Relaxed surfaces of Fe3CrV4O16 (C2)

Miller indices refer to the conventional cell with roughly a = 10.0 Å, b = 9.1 Å, c = 7.0 Å, beta = 107.4°. A slab's termination, or an adsorbate's site, needn't be the most stable one. Unless it was free, the lattice is the bulk crystal's, which may come from another functional.

A (110) slab (4 Cr, 12 Fe, 64 O and 16 V atoms), relaxed in r2SCAN+U with the first 40 atoms held:
96
Lattice="8.4343 0 0 0.2769 10.5546 0 0 0 26.1369" pbc="T T F"
V 7.022 4.997 11.262
V 2.943 10.274 11.262
V 7.265 0.351 11.453
V 3.186 5.628 11.453
O 5.813 1.124 11.704
Fe 4.491 2.576 11.728
O 5.664 4.099 11.741
O 8.39 4.143 11.693
O 1.734 6.402 11.704
Fe 0.412 7.853 11.728
O 1.585 9.376 11.741
O 4.311 9.42 11.693
Fe 1.28 2.766 11.827
O 2.914 3.897 11.767
Fe 5.635 8.043 11.827
O 7.27 9.174 11.767
O 2.832 1.303 12.16
O 7.188 6.58 12.16
O 8.426 1.349 12.363
O 4.347 6.626 12.363
O 4.378 2.694 13.774
O 0.299 7.972 13.774
O 1.53 2.741 13.971
O 5.886 8.018 13.971
Cr 3.021 1.329 14.22
Cr 7.376 6.606 14.22
O 1.449 0.14 14.371
Fe 8.314 1.462 14.414
O 6.997 2.919 14.437
O 0.281 5.232 14.367
O 3.024 5.247 14.35
O 5.805 5.418 14.371
Fe 4.235 6.739 14.414
O 2.918 8.197 14.437
O 4.636 10.509 14.367
O 7.38 10.524 14.35
V 5.541 3.685 14.69
V 1.462 8.962 14.69
V 1.644 4.367 14.797
V 5.999 9.645 14.797
O 3.645 1.345 7.405
O 8 6.622 7.405
O 0.88 1.287 7.559
O 5.112 4.026 7.625
O 5.235 6.564 7.559
O 1.034 9.303 7.625
O 2.367 3.902 7.746
O 6.723 9.179 7.746
O 6.333 1.47 7.773
O 8.056 3.828 7.794
Cr 6.713 5.237 7.799
O 2.255 6.747 7.773
O 3.977 9.105 7.794
Cr 2.634 10.515 7.799
Fe 7.677 0.102 7.99
Fe 3.598 5.379 7.99
V 4.879 2.277 8.124
V 0.801 7.555 8.124
V 1.013 2.977 8.23
V 5.369 8.254 8.23
O 2.508 0.072 9.635
O 6.863 5.35 9.635
O 4.538 2.358 9.768
O 0.46 7.635 9.768
O 7.748 0.394 9.859
O 1.152 2.705 9.889
O 3.669 5.671 9.859
O 5.508 7.982 9.889
O 3.178 1.39 16.149
O 7.534 6.667 16.149
O 5.049 3.644 16.277
O 0.97 8.921 16.277
O 8.245 1.67 16.384
O 1.768 4.027 16.418
O 4.166 6.947 16.384
O 6.123 9.304 16.418
V 3.304 1.118 17.81
V 7.659 6.396 17.81
V 7.901 1.77 18.033
V 3.823 7.048 18.033
Fe 5.099 3.957 18.145
Fe 1.021 9.234 18.145
O 1.954 0.184 18.298
O 4.694 0.282 18.29
Fe 1.926 4.128 18.291
O 6.309 5.461 18.298
O 0.616 5.559 18.291
Fe 6.282 9.406 18.291
O 6.455 2.594 18.375
O 2.377 7.871 18.375
O 3.458 2.782 18.508
O 7.814 8.059 18.508
O 7.661 0.033 18.551
O 3.582 5.311 18.551
O 0.697 2.708 18.765
O 5.052 7.986 18.765

A (100) slab (6 Cr, 18 Fe, 96 O and 24 V atoms), relaxed in r2SCAN+U:
144
Lattice="8.927 0 0 0 13.6852 0 0 0 30.8486" pbc="T T F"
O 6.037 1.381 7.476
O 6.037 8.224 7.476
O 6.049 4.508 7.669
O 6.049 11.351 7.669
Fe 6.142 6.39 8.147
Fe 6.142 13.233 8.147
V 6.085 2.886 8.383
V 6.085 9.728 8.383
O 7.57 2.788 9.224
O 7.656 6.543 9.223
O 7.57 9.63 9.224
O 7.656 13.385 9.223
O 4.777 2.792 9.453
O 4.901 6.576 9.507
O 4.776 9.635 9.452
O 4.901 13.419 9.507
O 0.266 4.776 10.495
O 3.135 4.799 10.455
O 0.266 11.618 10.495
O 3.135 11.641 10.455
Fe 8.745 2.915 10.68
V 8.43 6.294 10.706
Fe 8.745 9.758 10.68
V 8.43 13.136 10.706
Cr 3.416 2.938 10.783
V 3.9 6.279 10.826
Cr 3.416 9.781 10.783
V 3.9 13.121 10.826
O 0.348 1.033 11.009
O 3.032 1.003 11.047
O 3.032 7.845 11.047
O 0.348 7.876 11.009
O 1.706 3.046 11.942
O 1.706 9.888 11.942
O 7.406 3.069 11.962
O 7.38 6.132 11.993
O 7.406 9.911 11.962
O 7.38 12.975 11.993
O 4.628 3.05 12.153
O 4.765 6.042 12.232
O 4.628 9.893 12.153
O 4.765 12.884 12.232
Fe 1.687 1.073 12.599
O 1.621 5.995 12.593
Fe 1.687 7.915 12.599
O 1.621 12.837 12.593
V 6.086 2.903 12.96
V 6.086 9.746 12.96
V 1.61 4.407 13.193
V 1.61 11.25 13.193
Fe 6.172 6.296 13.522
Fe 6.172 13.138 13.522
O 6.163 1.377 13.672
O 6.163 8.22 13.672
O 0.384 1.341 14.072
O 3.007 1.289 14.066
O 0.216 4.191 14.088
O 2.992 4.212 14.111
O 6.182 4.277 14.128
O 3.007 8.132 14.066
O 0.384 8.184 14.072
O 0.216 11.034 14.088
O 2.993 11.055 14.111
O 6.182 11.12 14.128
O 4.759 6.308 15.045
O 7.579 6.32 14.984
O 4.759 13.151 15.045
O 7.579 13.162 14.984
V 3.923 1 15.424
V 8.403 1 15.424
Fe 4.368 4.422 15.424
Cr 7.774 4.422 15.424
V 3.923 7.843 15.424
V 8.403 7.843 15.424
Fe 4.368 11.264 15.424
Cr 7.774 11.264 15.424
O 4.759 2.535 15.804
O 4.759 9.378 15.804
O 7.579 2.524 15.865
O 7.579 9.366 15.865
O 2.992 4.631 16.738
O 6.182 4.566 16.721
O 6.182 11.409 16.721
O 2.993 11.474 16.738
O 0.384 0.66 16.777
O 3.007 0.711 16.782
O 0.216 4.652 16.761
O 0.384 7.502 16.777
O 3.007 7.554 16.782
O 0.216 11.495 16.761
O 6.163 0.623 17.176
O 6.163 7.466 17.176
Fe 6.172 2.548 17.326
Fe 6.172 9.39 17.326
V 1.61 4.436 17.656
V 1.61 11.279 17.656
V 6.086 5.94 17.889
V 6.086 12.783 17.889
Fe 1.687 0.928 18.25
Fe 1.687 7.771 18.25
O 1.621 2.848 18.256
O 1.621 9.691 18.256
O 4.765 2.802 18.617
O 4.765 9.644 18.617
O 4.628 5.793 18.695
O 4.628 12.636 18.695
O 7.38 2.711 18.856
O 1.706 5.798 18.907
O 7.406 5.774 18.886
O 7.38 9.553 18.856
O 1.706 12.64 18.907
O 7.406 12.617 18.886
O 0.348 0.968 19.84
O 3.032 0.998 19.801
O 0.348 7.81 19.84
O 3.032 7.841 19.801
V 3.9 2.565 20.023
V 3.9 9.407 20.023
V 8.43 2.549 20.142
Cr 3.416 5.905 20.065
V 8.43 9.392 20.142
Cr 3.416 12.748 20.065
Fe 8.745 5.928 20.169
Fe 8.745 12.771 20.169
O 3.135 4.044 20.394
O 0.266 4.067 20.354
O 0.266 10.91 20.354
O 3.135 10.887 20.394
O 4.901 2.267 21.342
O 4.901 9.109 21.342
O 4.777 6.051 21.396
O 4.776 12.894 21.396
O 7.656 2.3 21.625
O 7.57 6.055 21.625
O 7.656 9.143 21.625
O 7.57 12.898 21.625
V 6.085 5.958 22.465
V 6.085 12.8 22.465
Fe 6.142 2.453 22.702
Fe 6.142 9.295 22.702
O 6.049 4.335 23.18
O 6.049 11.177 23.18
O 6.037 0.619 23.373
O 6.037 7.462 23.373

A (010) slab (6 Cr, 18 Fe, 96 O and 24 V atoms), relaxed in r2SCAN+U with the first 80 atoms held:
144
Lattice="9.9121 0 0 -4.0698 13.0661 0 0 0 29.6544" pbc="T T F"
O 6.252 0.174 11.721
O -0.155 1.96 11.744
O 2.752 2.553 11.683
O 5.125 3.98 11.683
O 8.032 4.574 11.744
O 1.625 6.359 11.721
O 4.217 6.707 11.721
O -2.19 8.493 11.744
O 0.717 9.086 11.683
O 3.09 10.513 11.683
O 5.997 11.107 11.744
O -0.41 12.892 11.721
Cr 0 0 11.946
Cr -2.035 6.533 11.946
V -1.017 3.267 12.593
V 3.939 3.267 12.607
V -3.052 9.8 12.593
V 1.904 9.8 12.607
Fe 4.956 0 13.12
Fe 2.921 6.533 13.12
O 1.29 0.184 13.362
O 4.802 1.955 13.447
O 3.075 4.578 13.447
O 6.588 6.349 13.362
O -0.745 6.717 13.362
O 2.767 8.488 13.447
O 1.04 11.111 13.447
O 4.553 12.882 13.362
O 7.711 2.546 13.514
O 0.166 3.987 13.514
O 5.676 9.079 13.514
O -1.868 10.52 13.514
O 6.257 0.258 14.823
V 2.061 0.634 14.773
O 2.241 2.322 14.795
Fe 6.26 2.393 14.83
Fe 1.617 4.14 14.83
O 5.636 4.212 14.795
V 5.816 5.899 14.773
O 1.62 6.275 14.823
O 4.223 6.791 14.823
V 0.026 7.167 14.773
O 0.207 8.855 14.795
Fe 4.225 8.926 14.83
Fe -0.418 10.673 14.83
O 3.601 10.745 14.795
V 3.781 12.432 14.773
O -0.415 12.808 14.823
O 7.708 2.553 16.147
O 0.169 3.98 16.147
O 5.673 9.086 16.147
O -1.866 10.513 16.147
O 1.296 0.174 16.184
O 4.801 1.96 16.207
O 3.076 4.574 16.207
O 6.581 6.359 16.184
O -0.739 6.707 16.184
O 2.767 8.493 16.207
O 1.041 11.107 16.207
O 4.546 12.892 16.184
Cr 4.956 0 16.41
Cr 2.921 6.533 16.41
V -1.017 3.267 17.07
V 3.939 3.267 17.056
V -3.052 9.8 17.07
V 1.904 9.8 17.056
Fe 0 0 17.583
Fe -2.035 6.533 17.583
O 6.246 0.184 17.826
O 1.631 6.349 17.826
O 4.211 6.717 17.826
O -0.403 12.882 17.826
O -0.154 1.955 17.911
O 8.031 4.578 17.911
O -2.189 8.488 17.911
O 5.996 11.111 17.911
O 2.755 2.546 17.977
O 5.123 3.987 17.977
O 0.72 9.079 17.977
O 3.088 10.52 17.977
O 4.458 1.821 7.262
O 3.419 4.712 7.262
O 2.423 8.354 7.262
O 1.384 11.245 7.262
Cr 4.956 0 7.749
Cr 2.921 6.533 7.749
V 3.939 3.267 8.1
V 1.904 9.8 8.1
O 6.335 0.287 8.906
O 1.542 6.246 8.906
O 4.3 6.821 8.906
O -0.493 12.779 8.906
O 2.589 2.764 9.025
O 5.288 3.769 9.025
O 0.554 9.297 9.025
O 3.254 10.302 9.025
V 7.117 0.658 10.37
Fe 1.36 2.412 10.443
O 7.347 2.352 10.407
Fe 6.517 4.121 10.443
O 0.531 4.181 10.407
V 0.76 5.875 10.37
V 5.082 7.191 10.37
Fe -0.675 8.946 10.443
O 5.312 8.885 10.407
O -1.504 10.714 10.407
Fe 4.482 10.654 10.443
V -1.275 12.408 10.37
O 1.328 0.347 10.452
O 6.55 6.186 10.452
O -0.707 6.88 10.452
O 4.515 12.719 10.452
O 1.357 0.356 19.148
O 6.52 6.177 19.148
O -0.678 6.889 19.148
O 4.485 12.71 19.148
V 7.103 0.663 19.184
Fe 1.37 2.404 19.226
O 7.333 2.367 19.182
Fe 6.508 4.129 19.226
O 0.544 4.166 19.182
V 0.774 5.87 19.184
V 5.068 7.196 19.184
Fe -0.665 8.937 19.226
O 5.298 8.9 19.182
O -1.49 10.699 19.182
Fe 4.473 10.662 19.226
V -1.261 12.403 19.184
O 6.334 0.294 20.642
O 1.543 6.239 20.642
O 4.299 6.827 20.642
O -0.492 12.772 20.642
O 2.597 2.778 20.657
O 5.281 3.755 20.657
O 0.562 9.311 20.657
O 3.246 10.288 20.657
V 3.939 3.267 21.597
V 1.904 9.8 21.597
Fe 4.956 0 21.849
Fe 2.921 6.533 21.849
O 4.454 1.798 22.421
O 3.423 4.735 22.421
O 2.419 8.331 22.421
O 1.388 11.268 22.421

A (001) slab (4 Cr, 12 Fe, 64 O and 16 V atoms), relaxed in r2SCAN+U with the first 46 atoms held:
96
Lattice="8.927 0 0 0 9.9121 0 0 0 27.9922" pbc="T T F"
O 4.769 2.767 11.557
O 7.529 2.767 11.561
O 0.306 7.723 11.557
O 3.066 7.723 11.561
O 6.117 0.207 11.923
O 1.654 5.163 11.923
Fe 6.152 4.225 11.995
Fe 1.689 9.181 11.995
O 0.372 0.72 12.147
O 4.836 5.676 12.147
O 3.005 0.717 12.155
O 7.469 5.673 12.155
V 3.929 1.904 12.868
V 8.378 1.904 12.868
V 3.915 6.86 12.868
V 8.392 6.86 12.868
O 0.372 3.088 13.589
O 3.005 3.09 13.581
O 4.836 8.044 13.589
O 7.469 8.046 13.581
Fe 1.689 4.538 13.741
Fe 6.152 9.494 13.741
O 6.117 3.601 13.813
O 1.654 8.557 13.813
O 4.769 1.04 14.179
O 7.529 1.041 14.175
O 0.306 5.996 14.179
O 3.066 5.997 14.175
V 6.095 3.781 15.5
V 1.632 8.737 15.5
O 1.681 4.541 15.876
O 6.145 9.497 15.876
O 7.506 4.546 15.961
O 4.684 4.553 15.951
O 0.221 9.509 15.951
O 3.043 9.502 15.961
Fe 4.442 0.886 16.135
Cr 7.732 0.886 16.135
Cr 3.268 5.842 16.135
Fe 8.906 5.842 16.135
O 0.221 2.176 16.318
O 3.043 2.182 16.308
O 4.684 7.132 16.318
O 7.506 7.138 16.308
O 6.145 2.188 16.393
O 1.681 7.144 16.393
O 1.6 0.305 7.363
O 6.064 5.261 7.363
V 1.647 0.829 8.858
V 6.11 5.785 8.858
O 3.163 1.656 9.118
O 7.626 6.612 9.118
O 0.17 1.671 9.206
O 4.634 6.627 9.206
O 6.156 1.676 9.438
O 1.693 6.632 9.438
Fe 4.46 2.849 9.676
Cr 7.769 2.885 9.693
O 0.252 4.224 9.74
O 3.096 4.237 9.727
Cr 3.305 7.841 9.693
Fe 8.924 7.805 9.676
O 4.716 9.18 9.74
O 7.56 9.193 9.727
O 6.161 4.217 9.876
O 1.698 9.173 9.876
V 6.136 0.051 10.199
V 1.672 5.007 10.199
V 1.631 2.944 16.753
V 6.094 7.901 16.753
O 7.525 0.776 18.142
O 3.061 5.732 18.142
O 4.771 0.788 18.16
O 0.307 5.744 18.16
Fe 6.158 2.258 18.386
O 1.651 3.086 18.409
Fe 1.695 7.214 18.386
O 6.114 8.042 18.409
O 4.871 3.609 18.778
O 7.442 3.606 18.798
O 0.407 8.565 18.778
O 2.979 8.562 18.798
V 3.955 4.867 19.469
V 8.347 4.873 19.491
V 3.884 9.829 19.491
V 8.418 9.823 19.469
O 0.353 1.149 20.25
Fe 1.676 2.594 20.229
O 4.817 6.105 20.25
Fe 6.139 7.55 20.229
O 3.006 1.15 20.258
O 7.47 6.107 20.258
O 0.399 4.096 20.612
O 2.971 4.086 20.58
O 7.434 9.042 20.58
O 4.862 9.052 20.612
